Relaxed surfaces of Fe13Co3 (Pm-3m)

Miller indices refer to the conventional cell with roughly a = 5.7 Å. A slab's termination, or an adsorbate's site, needn't be the most stable one. Unless it was free, the lattice is the bulk crystal's, which may come from another functional.

A (110) slab (9 Co and 39 Fe atoms, net moment 122.5 μB), relaxed in r2SCAN with the first 16 atoms held:
48
Lattice="5.6833 0 0 0 8.0374 0 0 0 24.2021" pbc="T T F"
Co 0 0 11.089
Fe 2.842 0 11.089
Fe 1.432 1.994 11.089
Fe 4.252 1.994 11.089
Fe 0 4.019 11.089
Fe 2.842 4.019 11.089
Fe 1.432 6.043 11.089
Fe 4.252 6.043 11.089
Fe 1.432 0 13.083
Fe 4.252 0 13.083
Fe 0 2.009 13.098
Co 2.842 2.009 13.098
Fe 1.432 4.019 13.113
Fe 4.252 4.019 13.113
Fe 0 6.028 13.098
Co 2.842 6.028 13.098
Fe 2.842 0 6.983
Fe 2.842 4.019 6.978
Fe 0 0 7.095
Fe 1.409 2.034 7.101
Fe 4.274 2.034 7.101
Co 0 4.019 7.145
Fe 1.409 6.003 7.101
Fe 4.274 6.003 7.101
Fe 1.437 0 9.077
Fe 4.246 0 9.077
Fe 0 2.007 9.082
Co 2.842 2.009 9.063
Fe 1.444 4.019 9.056
Fe 4.24 4.019 9.056
Fe 0 6.031 9.082
Co 2.842 6.029 9.063
Fe 0 0 15.13
Fe 2.842 0 15.107
Fe 1.415 2.025 15.115
Fe 4.268 2.025 15.115
Co 0 4.019 15.131
Fe 2.842 4.019 15.113
Fe 1.415 6.012 15.115
Fe 4.268 6.012 15.115
Co 2.842 2.018 17.016
Co 2.842 6.019 17.016
Fe 1.483 0 17.123
Fe 4.201 0 17.123
Fe 1.445 4.019 17.105
Fe 4.238 4.019 17.105
Fe 0 1.993 17.192
Fe 0 6.044 17.192

A (100) slab (6 Co and 26 Fe atoms, net moment 84.5 μB), relaxed in r2SCAN with the first 16 atoms held:
32
Lattice="5.6833 0 0 0 5.6833 0 0 0 24.075" pbc="T T F"
Fe 0 0 9.912
Co 2.842 0 9.912
Co 0 2.842 9.912
Fe 2.842 2.842 9.912
Fe 1.432 1.432 11.322
Fe 4.252 1.432 11.322
Fe 1.432 4.252 11.322
Fe 4.252 4.252 11.322
Fe 0 0 12.753
Fe 2.842 0 12.753
Fe 0 2.842 12.753
Co 2.842 2.842 12.753
Fe 1.432 1.432 14.185
Fe 4.252 1.432 14.185
Fe 1.432 4.252 14.185
Fe 4.252 4.252 14.185
Fe 2.842 0 6.99
Fe 0 2.842 6.99
Fe 0 0 7.132
Co 2.842 2.842 7.173
Fe 1.431 1.431 8.473
Fe 4.253 1.431 8.473
Fe 1.431 4.253 8.473
Fe 4.253 4.253 8.473
Fe 0 0 15.641
Co 2.842 0 15.652
Co 0 2.842 15.652
Fe 2.842 2.842 15.663
Fe 1.416 1.416 16.979
Fe 4.267 1.416 16.979
Fe 1.416 4.267 16.979
Fe 4.267 4.267 16.979

A (210) slab (15 Co and 65 Fe atoms, net moment 206.5 μB), relaxed in r2SCAN with the first 28 atoms held:
80
Lattice="5.6833 0 0 0 12.7083 0 0 0 26.8289" pbc="T T F"
Fe 0 0 11.503
Co 2.842 0 11.503
Co 0 6.354 11.503
Fe 2.842 6.354 11.503
Fe 1.432 8.246 12.134
Fe 4.252 8.246 12.134
Fe 1.432 1.901 12.153
Fe 4.252 1.901 12.153
Fe 0 3.812 12.774
Co 2.842 3.812 12.774
Fe 0 10.167 12.774
Fe 2.842 10.167 12.774
Fe 1.432 5.724 13.395
Fe 4.252 5.724 13.395
Fe 1.432 12.087 13.414
Fe 4.252 12.087 13.414
Co 0 1.271 14.045
Fe 2.842 1.271 14.045
Fe 0 7.625 14.045
Co 2.842 7.625 14.045
Fe 1.432 3.163 14.676
Fe 4.252 3.163 14.676
Fe 1.432 9.526 14.695
Fe 4.252 9.526 14.695
Fe 0 5.083 15.316
Fe 2.842 5.083 15.316
Fe 0 11.437 15.316
Co 2.842 11.437 15.316
Fe 1.418 12.08 7.166
Fe 4.266 12.08 7.166
Fe 0 1.298 7.647
Fe 0 7.547 7.748
Fe 2.842 7.483 7.739
Co 2.842 1.225 7.782
Fe 1.486 3.182 8.304
Fe 4.197 3.182 8.304
Fe 1.43 9.504 8.292
Fe 4.253 9.504 8.292
Fe 0 5.106 8.83
Fe 2.842 11.414 8.948
Co 2.842 5.083 8.98
Co 0 11.418 8.951
Fe 1.421 0.623 9.607
Fe 4.262 0.623 9.607
Fe 1.424 6.977 9.607
Fe 4.259 6.977 9.607
Fe 2.842 2.55 10.226
Fe 0 2.561 10.202
Fe 0 8.898 10.212
Co 2.842 8.895 10.221
Fe 1.421 4.469 10.851
Fe 4.263 4.469 10.851
Fe 1.431 10.801 10.863
Fe 4.253 10.801 10.863
Fe 1.432 7.009 15.942
Fe 4.252 7.009 15.942
Fe 1.438 0.628 15.974
Fe 4.245 0.628 15.974
Fe 0 2.533 16.601
Co 2.842 2.531 16.62
Co 0 8.897 16.599
Fe 2.842 8.893 16.61
Fe 1.443 4.45 17.227
Fe 4.24 4.45 17.227
Fe 1.419 10.807 17.209
Fe 4.264 10.807 17.209
Fe 0 6.381 17.848
Co 2.842 6.391 17.87
Fe 0 12.703 17.917
Fe 2.842 12.679 18.019
Fe 1.4 1.957 18.509
Fe 4.283 1.957 18.509
Fe 1.4 8.305 18.516
Fe 4.283 8.305 18.516
Co 0 3.877 19.046
Co 2.842 10.28 18.993
Fe 0 10.33 19.104
Fe 2.842 3.829 19.207
Fe 1.413 5.742 19.654
Fe 4.27 5.742 19.654

A (111) slab (12 Co and 52 Fe atoms, net moment 163 μB), relaxed in r2SCAN with the first 24 atoms held:
64
Lattice="8.0374 0 0 4.0187 6.9606 0 0 0 26.451" pbc="T T F"
Fe 4.019 2.32 11.19
Fe 8.037 2.338 11.165
Fe 6.043 5.792 11.165
Fe 10.031 5.792 11.165
Fe 0 0 11.992
Co 4.019 0 11.992
Co 2.009 3.48 11.992
Co 6.028 3.48 11.992
Fe 2.025 1.169 12.818
Fe 6.013 1.169 12.818
Fe 4.019 4.623 12.818
Fe 8.037 4.64 12.793
Fe 4.019 2.32 13.633
Fe 8.037 2.32 13.633
Fe 6.028 5.801 13.633
Fe 10.047 5.801 13.633
Fe 4.019 0.018 14.447
Fe 2.025 3.471 14.447
Fe 6.013 3.471 14.447
Fe 0 0 14.472
Co 2.009 1.16 15.273
Co 6.028 1.16 15.273
Co 4.019 4.64 15.273
Fe 8.037 4.64 15.273
Fe 0 0 7.186
Fe 4.019 0.084 7.159
Fe 2.082 3.438 7.159
Fe 5.955 3.438 7.159
Fe 1.982 1.144 7.99
Fe 6.056 1.144 7.99
Fe 8.037 4.64 8.018
Fe 4.019 4.672 7.99
Fe 4.019 2.32 8.614
Co 8.037 2.332 8.652
Co 6.038 5.795 8.652
Co 10.037 5.795 8.652
Fe 0 0 9.518
Fe 6.038 3.486 9.528
Fe 10.037 3.486 9.528
Fe 8.037 6.95 9.528
Fe 8.037 4.64 10.347
Fe 2.012 1.161 10.358
Fe 6.026 1.161 10.358
Fe 4.019 4.638 10.358
Fe 4.019 2.32 16.075
Fe 8.037 2.297 16.089
Fe 6.008 5.812 16.089
Fe 10.067 5.812 16.089
Fe 0 0 16.921
Fe 4.019 0.001 16.919
Fe 2.011 3.48 16.919
Fe 6.027 3.48 16.919
Fe 2.013 1.162 17.843
Fe 6.025 1.162 17.843
Fe 4.019 4.637 17.843
Fe 8.037 4.64 17.829
Co 8.037 2.31 18.456
Co 6.019 5.806 18.456
Co 10.055 5.806 18.456
Fe 4.019 2.32 18.551
Fe 0 0 19.235
Fe 6.117 3.532 19.242
Fe 9.958 3.532 19.242
Fe 8.037 6.858 19.242

A (211) slab (15 Co and 65 Fe atoms, net moment 206.6 μB), relaxed in r2SCAN with the first 32 atoms held:
80
Lattice="8.0374 0 0 0 9.8438 0 0 0 24.6075" pbc="T T F"
Fe 4.019 4.108 10.541
Fe 0 1.641 10.559
Fe 4.019 1.641 10.559
Fe 0 4.083 10.559
Fe 0 6.563 10.559
Co 4.019 6.563 10.559
Fe 0 9.042 10.559
Fe 4.019 9.017 10.577
Co 2.009 0 11.719
Co 6.028 0 11.719
Fe 1.994 2.455 11.71
Fe 6.043 2.455 11.71
Fe 2.009 4.922 11.719
Fe 6.028 4.922 11.719
Fe 2.025 7.389 11.728
Fe 6.013 7.389 11.728
Fe 0 0.827 12.862
Fe 4.019 0.802 12.879
Co 0 3.281 12.879
Fe 4.019 3.281 12.879
Fe 0 5.736 12.897
Fe 4.019 5.761 12.879
Fe 0 8.203 12.879
Fe 4.019 8.203 12.879
Fe 2.009 1.641 14.039
Fe 6.028 1.641 14.039
Fe 1.994 4.108 14.048
Fe 6.043 4.108 14.048
Co 2.009 6.563 14.039
Co 6.028 6.563 14.039
Fe 2.025 9.017 14.031
Fe 6.013 9.017 14.031
Fe 2.066 1.474 7.08
Fe 5.971 1.474 7.08
Fe 1.993 3.976 7.133
Fe 6.045 3.976 7.133
Fe 1.955 8.837 7.113
Fe 6.082 8.837 7.113
Co 2.004 6.429 7.25
Co 6.033 6.429 7.25
Co 0 0.016 8.204
Fe 4.019 0.031 8.171
Fe 0 2.455 8.186
Fe 4.019 2.516 8.226
Fe 0 4.936 8.188
Fe 4.019 4.946 8.153
Fe 0 7.408 8.181
Fe 4.019 7.397 8.179
Fe 2.003 0.821 9.39
Fe 6.035 0.821 9.39
Co 2.003 3.269 9.389
Co 6.034 3.269 9.389
Fe 2.026 5.718 9.406
Fe 6.011 5.718 9.406
Fe 2.012 8.196 9.383
Fe 6.026 8.196 9.383
Fe 0 0.006 15.206
Co 4.019 0.008 15.203
Fe 0 2.479 15.21
Fe 4.019 2.454 15.221
Fe 0 4.93 15.219
Fe 4.019 4.923 15.202
Fe 0 7.384 15.181
Fe 4.019 7.396 15.188
Fe 2.023 0.819 16.407
Fe 6.015 0.819 16.407
Co 2 3.264 16.401
Co 6.037 3.264 16.401
Fe 2.013 5.712 16.401
Fe 6.024 5.712 16.401
Fe 2.017 8.183 16.436
Fe 6.021 8.183 16.436
Co 0 6.671 17.336
Fe 4.019 4.237 17.434
Fe 0 1.782 17.495
Fe 4.019 1.803 17.526
Fe 0 4.263 17.469
Fe 4.019 6.713 17.479
Fe 0 9.128 17.503
Fe 4.019 9.21 17.459

A (310) slab (18 Co and 78 Fe atoms, net moment 250.8 μB), relaxed in r2SCAN with the first 32 atoms held:
96
Lattice="5.6833 0 0 0 17.9722 0 0 0 24.0453" pbc="T T F"
Fe 0 2.696 10.671
Co 2.842 2.696 10.671
Fe 1.432 7.175 10.664
Fe 4.252 7.175 10.664
Fe 0 11.682 10.671
Co 2.842 11.682 10.671
Fe 1.432 16.189 10.678
Fe 4.252 16.189 10.678
Co 0 0 11.57
Fe 2.842 0 11.57
Fe 1.432 4.5 11.556
Fe 4.252 4.5 11.556
Fe 0 8.986 11.57
Fe 2.842 8.986 11.57
Fe 1.432 13.472 11.584
Fe 4.252 13.472 11.584
Fe 1.432 1.783 12.462
Fe 4.252 1.783 12.462
Fe 0 6.29 12.469
Co 2.842 6.29 12.469
Fe 1.432 10.797 12.475
Fe 4.252 10.797 12.475
Fe 0 15.276 12.469
Co 2.842 15.276 12.469
Fe 0 3.594 13.367
Fe 2.842 3.594 13.367
Fe 1.432 8.081 13.381
Fe 4.252 8.081 13.381
Co 0 12.581 13.367
Fe 2.842 12.581 13.367
Fe 1.432 17.08 13.353
Fe 4.252 17.08 13.353
Fe 0 4.324 7.08
Fe 0 13.261 7.076
Fe 1.437 17.874 7.139
Fe 4.247 17.874 7.139
Co 2.842 4.359 7.198
Fe 1.411 8.965 7.157
Fe 4.272 8.965 7.157
Co 2.842 13.458 7.195
Fe 2.842 1.826 7.838
Fe 2.842 10.845 7.819
Fe 0 1.783 7.904
Fe 1.401 6.253 7.943
Fe 4.282 6.253 7.943
Fe 1.419 15.233 7.905
Fe 4.264 15.233 7.905
Co 0 10.758 7.997
Co 2.842 8.073 8.83
Fe 0 17.063 8.843
Fe 1.415 3.586 8.884
Fe 4.269 3.586 8.884
Fe 0 8.077 8.857
Fe 1.423 12.56 8.866
Fe 4.26 12.56 8.866
Co 2.842 17.049 8.854
Fe 2.842 5.403 9.745
Fe 1.434 0.903 9.766
Fe 4.249 0.903 9.766
Co 0 5.397 9.757
Fe 1.442 9.899 9.753
Fe 4.242 9.899 9.753
Fe 0 14.383 9.756
Fe 2.842 14.393 9.765
Fe 0 0.883 14.277
Co 2.842 0.898 14.282
Fe 1.423 5.399 14.274
Fe 4.261 5.399 14.274
Fe 0 9.876 14.288
Co 2.842 9.88 14.279
Fe 1.423 14.367 14.265
Fe 4.261 14.367 14.265
Fe 1.442 2.701 15.177
Fe 4.241 2.701 15.177
Co 0 7.193 15.201
Fe 2.842 7.2 15.2
Fe 1.429 11.699 15.16
Fe 4.255 11.699 15.16
Fe 0 16.187 15.191
Fe 2.842 16.204 15.191
Co 2.842 4.518 16.043
Co 2.842 13.515 16.046
Fe 1.453 0.072 16.119
Fe 4.23 0.072 16.119
Fe 1.429 9.008 16.102
Fe 4.254 9.008 16.102
Fe 0 4.425 16.185
Fe 0 13.458 16.178
Co 0 1.839 16.841
Fe 1.424 6.303 16.882
Fe 4.26 6.303 16.882
Fe 0 10.869 16.915
Fe 2.842 10.931 16.936
Fe 1.444 15.315 16.887
Fe 4.239 15.315 16.887
Fe 2.842 2.055 17.008

A (221) slab (18 Co and 78 Fe atoms, net moment 247.7 μB), relaxed in r2SCAN with the first 36 atoms held:
96
Lattice="8.0374 0 0 4.0187 12.0561 0 0 0 25.5211" pbc="T T F"
Fe 2.025 4.029 10.873
Fe 6.013 4.029 10.873
Fe 4.019 10.052 10.888
Fe 8.037 10.062 10.859
Fe 4.019 5.358 11.343
Fe 8.037 5.358 11.343
Co 6.028 11.386 11.343
Co 10.047 11.386 11.343
Fe 4.019 0.665 11.799
Fe 8.037 0.654 11.828
Fe 6.013 6.688 11.813
Fe 10.062 6.688 11.813
Fe 2.009 2.009 12.291
Fe 6.028 2.009 12.291
Co 4.019 8.037 12.291
Fe 8.037 8.037 12.291
Fe 4.019 3.364 12.753
Fe 8.037 3.354 12.782
Fe 6.013 9.387 12.768
Fe 10.062 9.387 12.768
Co 2.009 4.688 13.238
Co 6.028 4.688 13.238
Fe 4.019 10.717 13.238
Fe 8.037 10.717 13.238
Fe 4.019 6.023 13.693
Fe 8.037 6.013 13.722
Fe 6.013 12.046 13.708
Fe 10.062 12.046 13.708
Fe 4.019 1.34 14.185
Co 8.037 1.34 14.185
Fe 6.028 7.368 14.185
Fe 10.047 7.368 14.185
Fe 4.019 8.723 14.648
Fe 1.994 2.689 14.662
Fe 6.043 2.689 14.662
Fe 8.037 8.712 14.677
Fe 8.037 11.406 7.212
Fe 4.019 11.472 7.209
Co 2.017 0.709 7.666
Co 6.02 0.709 7.666
Fe 4.019 6.741 7.66
Fe 8.037 6.691 7.685
Fe 4.019 2.001 8.039
Fe 8.037 2.003 8.021
Fe 6.07 8.119 8.047
Fe 10.005 8.119 8.047
Fe 2.002 3.4 8.407
Fe 6.035 3.4 8.407
Fe 4.019 9.316 8.529
Co 8.037 9.364 8.548
Fe 6.037 10.708 8.879
Fe 10.037 10.708 8.879
Fe 4.019 4.646 9.034
Fe 8.037 4.658 9.027
Co 2.013 6.001 9.362
Co 6.024 6.001 9.362
Fe 8.037 12.052 9.443
Fe 4.019 12.054 9.451
Fe 2.023 1.345 9.913
Fe 6.015 1.345 9.913
Fe 4.019 7.34 9.923
Fe 8.037 7.346 9.906
Co 4.019 2.681 10.384
Fe 8.037 2.681 10.398
Fe 6.026 8.706 10.384
Fe 10.049 8.706 10.384
Fe 4.019 4.024 15.143
Co 6.028 10.056 15.136
Co 10.047 10.056 15.136
Fe 8.037 4.018 15.157
Fe 1.995 5.369 15.613
Fe 6.043 5.369 15.613
Fe 4.019 11.37 15.605
Fe 8.037 11.358 15.621
Fe 2 0.677 16.083
Fe 6.037 0.677 16.083
Fe 4.019 6.712 16.214
Co 8.037 6.717 16.162
Fe 6.068 8.101 16.487
Fe 10.006 8.101 16.487
Fe 4.019 2.03 16.633
Fe 8.037 2.022 16.659
Co 1.994 3.373 16.966
Co 6.044 3.373 16.966
Fe 4.019 9.315 17.112
Fe 8.037 9.344 17.15
Fe 4.019 4.499 17.504
Fe 8.037 4.583 17.476
Fe 6.028 10.731 17.481
Fe 10.047 10.731 17.481
Fe 2.098 6.062 17.837
Fe 5.94 6.062 17.837
Co 8.037 12.027 17.853
Fe 4.019 12.01 17.983
Fe 2.095 1.378 18.304
Fe 5.942 1.378 18.304
